Relaxed surfaces of Zr3NiSb7 (Pnma)

Miller indices refer to the conventional cell with roughly a = 17.5 Å, b = 3.9 Å, c = 14.4 Å. A slab's termination, or an adsorbate's site, needn't be the most stable one. Unless it was free, the lattice is the bulk crystal's, which may come from another functional.

A (100) slab (4 Ni, 28 Sb and 12 Zr atoms), relaxed in RPBE:
44
Lattice="3.9918 0 0 0 14.6013 0 0 0 32.0478" pbc="T T F"
Sb 2.994 3.097 7.516
Sb 2.994 6.089 7.588
Ni 0.998 4.571 8.401
Sb 2.994 9.827 8.64
Sb 2.994 13.747 8.685
Zr 0.998 1.433 9.08
Zr 0.998 7.652 9.281
Zr 0.998 11.705 9.886
Sb 0.998 4.589 10.9
Sb 2.994 2.125 11.228
Sb 2.994 7.015 11.449
Sb 0.998 14.259 11.593
Sb 0.998 9.38 11.904
Sb 2.994 11.812 12.311
Zr 2.994 4.57 13.304
Zr 2.994 0.414 13.724
Zr 2.994 8.625 14.066
Sb 0.998 2.563 14.372
Sb 0.998 6.44 14.771
Ni 2.994 11.821 14.902
Sb 0.998 13.467 15.35
Sb 0.998 10.239 15.632
Sb 2.994 4.362 16.416
Sb 2.994 1.135 16.698
Ni 0.998 2.781 17.146
Sb 2.994 8.161 17.277
Sb 2.994 12.038 17.676
Zr 0.998 5.977 17.981
Zr 0.998 14.188 18.324
Zr 0.998 10.031 18.744
Sb 0.998 2.789 19.737
Sb 2.994 5.221 20.144
Sb 2.994 0.343 20.455
Sb 0.998 7.587 20.599
Sb 0.998 12.477 20.82
Sb 2.994 10.012 21.148
Zr 2.994 2.896 22.162
Zr 2.994 6.949 22.767
Zr 2.994 13.169 22.967
Sb 0.998 0.854 23.363
Sb 0.998 4.775 23.408
Ni 2.994 10.031 23.647
Sb 0.998 8.512 24.459
Sb 0.998 11.505 24.531

A (100) slab with H added as an adsorbate (1 H, 8 Ni, 56 Sb and 24 Zr atoms), relaxed in RPBE with the first 70 atoms held:
89
Lattice="7.9837 0 0 0 14.6013 0 0 0 32.0478" pbc="T T F"
Sb 2.994 3.097 6.266
Sb 6.986 3.097 6.266
Sb 2.994 6.089 6.338
Sb 6.986 6.089 6.338
Ni 0.998 4.571 7.151
Ni 4.99 4.571 7.151
Sb 2.994 9.827 7.39
Sb 6.986 9.827 7.39
Sb 2.994 13.747 7.435
Sb 6.986 13.747 7.435
Zr 0.998 1.433 7.83
Zr 4.99 1.433 7.83
Zr 0.998 7.652 8.031
Zr 4.99 7.652 8.031
Zr 0.998 11.705 8.636
Zr 4.99 11.705 8.636
Sb 0.998 4.589 9.65
Sb 4.99 4.589 9.65
Sb 2.994 2.125 9.978
Sb 6.986 2.125 9.978
Sb 2.994 7.015 10.199
Sb 6.986 7.015 10.199
Sb 0.998 14.259 10.343
Sb 4.99 14.259 10.343
Sb 0.998 9.38 10.654
Sb 4.99 9.38 10.654
Sb 2.994 11.812 11.061
Sb 6.986 11.812 11.061
Zr 2.994 4.57 12.054
Zr 6.986 4.57 12.054
Zr 2.994 0.414 12.474
Zr 6.986 0.414 12.474
Zr 2.994 8.625 12.816
Zr 6.986 8.625 12.816
Sb 0.998 2.563 13.122
Sb 4.99 2.563 13.122
Sb 0.998 6.44 13.521
Sb 4.99 6.44 13.521
Ni 2.994 11.821 13.652
Ni 6.986 11.821 13.652
Sb 0.998 13.467 14.1
Sb 4.99 13.467 14.1
Sb 0.998 10.239 14.382
Sb 4.99 10.239 14.382
Sb 2.994 4.362 15.166
Sb 6.986 4.362 15.166
Sb 2.994 1.135 15.448
Sb 6.986 1.135 15.448
Ni 0.998 2.781 15.896
Ni 4.99 2.781 15.896
Sb 2.994 8.161 16.027
Sb 6.986 8.161 16.027
Sb 2.994 12.038 16.426
Sb 6.986 12.038 16.426
Zr 0.998 5.977 16.731
Zr 4.99 5.977 16.731
Zr 0.998 14.188 17.074
Zr 4.99 14.188 17.074
Zr 0.998 10.031 17.494
Zr 4.99 10.031 17.494
Sb 0.998 2.789 18.487
Sb 4.99 2.789 18.487
Sb 2.994 5.221 18.894
Sb 6.986 5.221 18.894
Sb 2.994 0.343 19.205
Sb 6.986 0.343 19.205
Sb 0.998 7.587 19.349
Sb 4.99 7.587 19.349
Sb 0.998 12.477 19.57
Sb 4.99 12.477 19.57
Sb 2.996 10.011 19.913
Sb 6.983 10.011 19.912
Zr 3.012 2.902 20.905
Zr 6.968 2.902 20.905
Zr 2.988 6.928 21.513
Zr 6.991 6.928 21.513
Zr 3.024 13.122 21.718
Zr 6.956 13.122 21.718
Sb 4.99 0.829 22.094
Sb 0.998 0.859 22.249
Sb 0.998 4.758 22.159
Sb 4.99 4.76 22.183
Ni 2.993 10.036 22.41
Ni 6.987 10.036 22.41
Sb 4.99 8.535 23.149
Sb 0.998 8.495 23.207
Sb 0.998 11.495 23.288
Sb 4.99 11.532 23.378
H 0.997 1.228 23.935

A (100) slab with H added as an adsorbate (1 H, 8 Ni, 56 Sb and 24 Zr atoms), relaxed in RPBE with the first 70 atoms held:
89
Lattice="7.9837 0 0 0 14.6013 0 0 0 32.0478" pbc="T T F"
Sb 2.994 3.097 6.266
Sb 6.986 3.097 6.266
Sb 2.994 6.089 6.338
Sb 6.986 6.089 6.338
Ni 0.998 4.571 7.151
Ni 4.99 4.571 7.151
Sb 2.994 9.827 7.39
Sb 6.986 9.827 7.39
Sb 2.994 13.747 7.435
Sb 6.986 13.747 7.435
Zr 0.998 1.433 7.83
Zr 4.99 1.433 7.83
Zr 0.998 7.652 8.031
Zr 4.99 7.652 8.031
Zr 0.998 11.705 8.636
Zr 4.99 11.705 8.636
Sb 0.998 4.589 9.65
Sb 4.99 4.589 9.65
Sb 2.994 2.125 9.978
Sb 6.986 2.125 9.978
Sb 2.994 7.015 10.199
Sb 6.986 7.015 10.199
Sb 0.998 14.259 10.343
Sb 4.99 14.259 10.343
Sb 0.998 9.38 10.654
Sb 4.99 9.38 10.654
Sb 2.994 11.812 11.061
Sb 6.986 11.812 11.061
Zr 2.994 4.57 12.054
Zr 6.986 4.57 12.054
Zr 2.994 0.414 12.474
Zr 6.986 0.414 12.474
Zr 2.994 8.625 12.816
Zr 6.986 8.625 12.816
Sb 0.998 2.563 13.122
Sb 4.99 2.563 13.122
Sb 0.998 6.44 13.521
Sb 4.99 6.44 13.521
Ni 2.994 11.821 13.652
Ni 6.986 11.821 13.652
Sb 0.998 13.467 14.1
Sb 4.99 13.467 14.1
Sb 0.998 10.239 14.382
Sb 4.99 10.239 14.382
Sb 2.994 4.362 15.166
Sb 6.986 4.362 15.166
Sb 2.994 1.135 15.448
Sb 6.986 1.135 15.448
Ni 0.998 2.781 15.896
Ni 4.99 2.781 15.896
Sb 2.994 8.161 16.027
Sb 6.986 8.161 16.027
Sb 2.994 12.038 16.426
Sb 6.986 12.038 16.426
Zr 0.998 5.977 16.731
Zr 4.99 5.977 16.731
Zr 0.998 14.188 17.074
Zr 4.99 14.188 17.074
Zr 0.998 10.031 17.494
Zr 4.99 10.031 17.494
Sb 0.998 2.789 18.487
Sb 4.99 2.789 18.487
Sb 2.994 5.221 18.894
Sb 6.986 5.221 18.894
Sb 2.994 0.343 19.205
Sb 6.986 0.343 19.205
Sb 0.998 7.587 19.349
Sb 4.99 7.587 19.349
Sb 0.998 12.477 19.57
Sb 4.99 12.477 19.57
Sb 2.997 10.007 19.916
Sb 6.982 10.007 19.916
Zr 3.032 2.917 20.893
Zr 6.947 2.917 20.893
Zr 3.002 6.933 21.518
Zr 6.978 6.933 21.518
Zr 2.973 13.127 21.727
Zr 7.007 13.127 21.727
H 0.998 14.022 22.04
Sb 4.99 0.791 22.088
Sb 0.998 4.731 22.21
Sb 4.99 4.782 22.183
Ni 2.998 10.033 22.413
Ni 6.982 10.033 22.413
Sb 0.998 1.409 22.581
Sb 0.998 8.485 23.205
Sb 4.99 8.508 23.194
Sb 0.998 11.454 23.348
Sb 4.99 11.523 23.321

A (100) slab with N added as an adsorbate (1 N, 8 Ni, 56 Sb and 24 Zr atoms), relaxed in RPBE with the first 70 atoms held:
89
Lattice="7.9837 0 0 0 14.6013 0 0 0 32.0478" pbc="T T F"
Sb 2.994 3.097 6.266
Sb 6.986 3.097 6.266
Sb 2.994 6.089 6.338
Sb 6.986 6.089 6.338
Ni 0.998 4.571 7.151
Ni 4.99 4.571 7.151
Sb 2.994 9.827 7.39
Sb 6.986 9.827 7.39
Sb 2.994 13.747 7.435
Sb 6.986 13.747 7.435
Zr 0.998 1.433 7.83
Zr 4.99 1.433 7.83
Zr 0.998 7.652 8.031
Zr 4.99 7.652 8.031
Zr 0.998 11.705 8.636
Zr 4.99 11.705 8.636
Sb 0.998 4.589 9.65
Sb 4.99 4.589 9.65
Sb 2.994 2.125 9.978
Sb 6.986 2.125 9.978
Sb 2.994 7.015 10.199
Sb 6.986 7.015 10.199
Sb 0.998 14.259 10.343
Sb 4.99 14.259 10.343
Sb 0.998 9.38 10.654
Sb 4.99 9.38 10.654
Sb 2.994 11.812 11.061
Sb 6.986 11.812 11.061
Zr 2.994 4.57 12.054
Zr 6.986 4.57 12.054
Zr 2.994 0.414 12.474
Zr 6.986 0.414 12.474
Zr 2.994 8.625 12.816
Zr 6.986 8.625 12.816
Sb 0.998 2.563 13.122
Sb 4.99 2.563 13.122
Sb 0.998 6.44 13.521
Sb 4.99 6.44 13.521
Ni 2.994 11.821 13.652
Ni 6.986 11.821 13.652
Sb 0.998 13.467 14.1
Sb 4.99 13.467 14.1
Sb 0.998 10.239 14.382
Sb 4.99 10.239 14.382
Sb 2.994 4.362 15.166
Sb 6.986 4.362 15.166
Sb 2.994 1.135 15.448
Sb 6.986 1.135 15.448
Ni 0.998 2.781 15.896
Ni 4.99 2.781 15.896
Sb 2.994 8.161 16.027
Sb 6.986 8.161 16.027
Sb 2.994 12.038 16.426
Sb 6.986 12.038 16.426
Zr 0.998 5.977 16.731
Zr 4.99 5.977 16.731
Zr 0.998 14.188 17.074
Zr 4.99 14.188 17.074
Zr 0.998 10.031 17.494
Zr 4.99 10.031 17.494
Sb 0.998 2.789 18.487
Sb 4.99 2.789 18.487
Sb 2.994 5.221 18.894
Sb 6.986 5.221 18.894
Sb 2.994 0.343 19.205
Sb 6.986 0.343 19.205
Sb 0.998 7.587 19.349
Sb 4.99 7.587 19.349
Sb 0.998 12.477 19.57
Sb 4.99 12.477 19.57
Sb 2.993 9.991 19.93
Sb 6.987 9.991 19.93
Zr 3.071 2.96 20.905
Zr 6.909 2.96 20.905
Zr 3.034 6.967 21.518
Zr 6.945 6.967 21.518
Zr 2.849 13.064 21.832
Zr 7.13 13.064 21.832
Sb 4.99 0.793 22.063
Sb 4.99 4.816 22.236
Sb 0.998 4.808 22.26
Ni 2.949 10.155 22.46
Ni 7.031 10.155 22.46
N 0.998 13.375 22.673
Sb 0.998 2.005 22.854
Sb 0.998 8.506 23.094
Sb 4.99 8.553 23.214
Sb 4.99 11.508 23.459
Sb 0.998 11.409 23.809

A (100) slab with N added as an adsorbate (1 N, 8 Ni, 56 Sb and 24 Zr atoms), relaxed in RPBE with the first 70 atoms held:
89
Lattice="7.9837 0 0 0 14.6013 0 0 0 32.0478" pbc="T T F"
Sb 2.994 3.097 6.266
Sb 6.986 3.097 6.266
Sb 2.994 6.089 6.338
Sb 6.986 6.089 6.338
Ni 0.998 4.571 7.151
Ni 4.99 4.571 7.151
Sb 2.994 9.827 7.39
Sb 6.986 9.827 7.39
Sb 2.994 13.747 7.435
Sb 6.986 13.747 7.435
Zr 0.998 1.433 7.83
Zr 4.99 1.433 7.83
Zr 0.998 7.652 8.031
Zr 4.99 7.652 8.031
Zr 0.998 11.705 8.636
Zr 4.99 11.705 8.636
Sb 0.998 4.589 9.65
Sb 4.99 4.589 9.65
Sb 2.994 2.125 9.978
Sb 6.986 2.125 9.978
Sb 2.994 7.015 10.199
Sb 6.986 7.015 10.199
Sb 0.998 14.259 10.343
Sb 4.99 14.259 10.343
Sb 0.998 9.38 10.654
Sb 4.99 9.38 10.654
Sb 2.994 11.812 11.061
Sb 6.986 11.812 11.061
Zr 2.994 4.57 12.054
Zr 6.986 4.57 12.054
Zr 2.994 0.414 12.474
Zr 6.986 0.414 12.474
Zr 2.994 8.625 12.816
Zr 6.986 8.625 12.816
Sb 0.998 2.563 13.122
Sb 4.99 2.563 13.122
Sb 0.998 6.44 13.521
Sb 4.99 6.44 13.521
Ni 2.994 11.821 13.652
Ni 6.986 11.821 13.652
Sb 0.998 13.467 14.1
Sb 4.99 13.467 14.1
Sb 0.998 10.239 14.382
Sb 4.99 10.239 14.382
Sb 2.994 4.362 15.166
Sb 6.986 4.362 15.166
Sb 2.994 1.135 15.448
Sb 6.986 1.135 15.448
Ni 0.998 2.781 15.896
Ni 4.99 2.781 15.896
Sb 2.994 8.161 16.027
Sb 6.986 8.161 16.027
Sb 2.994 12.038 16.426
Sb 6.986 12.038 16.426
Zr 0.998 5.977 16.731
Zr 4.99 5.977 16.731
Zr 0.998 14.188 17.074
Zr 4.99 14.188 17.074
Zr 0.998 10.031 17.494
Zr 4.99 10.031 17.494
Sb 0.998 2.789 18.487
Sb 4.99 2.789 18.487
Sb 2.994 5.221 18.894
Sb 6.986 5.221 18.894
Sb 2.994 0.343 19.205
Sb 6.986 0.343 19.205
Sb 0.998 7.587 19.349
Sb 4.99 7.587 19.349
Sb 0.998 12.477 19.57
Sb 4.99 12.477 19.57
Sb 2.985 10.045 19.921
Sb 6.995 10.045 19.921
Zr 2.848 2.978 20.972
Zr 7.132 2.978 20.972
Zr 3.03 6.928 21.516
Zr 6.95 6.928 21.516
Zr 3.076 13.062 21.745
Zr 6.904 13.062 21.745
N 0.998 2.956 21.853
Sb 4.99 0.844 22.073
Sb 4.99 4.753 22.169
Ni 2.943 10.06 22.451
Ni 7.037 10.06 22.451
Sb 0.998 5.025 22.756
Sb 0.998 8.423 23.184
Sb 4.99 8.503 23.224
Sb 0.998 14.41 23.295
Sb 4.99 11.444 23.393
Sb 0.998 11.463 23.594

A (100) slab (8 Ni, 56 Sb and 24 Zr atoms), relaxed in RPBE with the first 70 atoms held:
88
Lattice="7.9837 0 0 0 14.6013 0 0 0 32.0478" pbc="T T F"
Sb 2.994 3.097 6.266
Sb 6.986 3.097 6.266
Sb 2.994 6.089 6.338
Sb 6.986 6.089 6.338
Ni 0.998 4.571 7.151
Ni 4.99 4.571 7.151
Sb 2.994 9.827 7.39
Sb 6.986 9.827 7.39
Sb 2.994 13.747 7.435
Sb 6.986 13.747 7.435
Zr 0.998 1.433 7.83
Zr 4.99 1.433 7.83
Zr 0.998 7.652 8.031
Zr 4.99 7.652 8.031
Zr 0.998 11.705 8.636
Zr 4.99 11.705 8.636
Sb 0.998 4.589 9.65
Sb 4.99 4.589 9.65
Sb 2.994 2.125 9.978
Sb 6.986 2.125 9.978
Sb 2.994 7.015 10.199
Sb 6.986 7.015 10.199
Sb 0.998 14.259 10.343
Sb 4.99 14.259 10.343
Sb 0.998 9.38 10.654
Sb 4.99 9.38 10.654
Sb 2.994 11.812 11.061
Sb 6.986 11.812 11.061
Zr 2.994 4.57 12.054
Zr 6.986 4.57 12.054
Zr 2.994 0.414 12.474
Zr 6.986 0.414 12.474
Zr 2.994 8.625 12.816
Zr 6.986 8.625 12.816
Sb 0.998 2.563 13.122
Sb 4.99 2.563 13.122
Sb 0.998 6.44 13.521
Sb 4.99 6.44 13.521
Ni 2.994 11.821 13.652
Ni 6.986 11.821 13.652
Sb 0.998 13.467 14.1
Sb 4.99 13.467 14.1
Sb 0.998 10.239 14.382
Sb 4.99 10.239 14.382
Sb 2.994 4.362 15.166
Sb 6.986 4.362 15.166
Sb 2.994 1.135 15.448
Sb 6.986 1.135 15.448
Ni 0.998 2.781 15.896
Ni 4.99 2.781 15.896
Sb 2.994 8.161 16.027
Sb 6.986 8.161 16.027
Sb 2.994 12.038 16.426
Sb 6.986 12.038 16.426
Zr 0.998 5.977 16.731
Zr 4.99 5.977 16.731
Zr 0.998 14.188 17.074
Zr 4.99 14.188 17.074
Zr 0.998 10.031 17.494
Zr 4.99 10.031 17.494
Sb 0.998 2.789 18.487
Sb 4.99 2.789 18.487
Sb 2.994 5.221 18.894
Sb 6.986 5.221 18.894
Sb 2.994 0.343 19.205
Sb 6.986 0.343 19.205
Sb 0.998 7.587 19.349
Sb 4.99 7.587 19.349
Sb 0.998 12.477 19.57
Sb 4.99 12.477 19.57
Sb 2.996 10.024 19.922
Sb 6.984 10.024 19.922
Zr 3.066 2.934 20.897
Zr 6.913 2.934 20.897
Zr 3.027 6.959 21.529
Zr 6.953 6.959 21.529
Zr 3.091 13.014 21.71
Zr 6.889 13.014 21.71
Sb 4.99 0.764 22.094
Sb 0.998 4.743 22.21
Sb 4.99 4.803 22.22
Ni 2.979 10.058 22.433
Ni 7.001 10.058 22.433
Sb 0.998 1.895 22.82
Sb 0.998 8.521 23.167
Sb 4.99 8.505 23.243
Sb 4.99 11.491 23.41
Sb 0.998 11.588 23.357
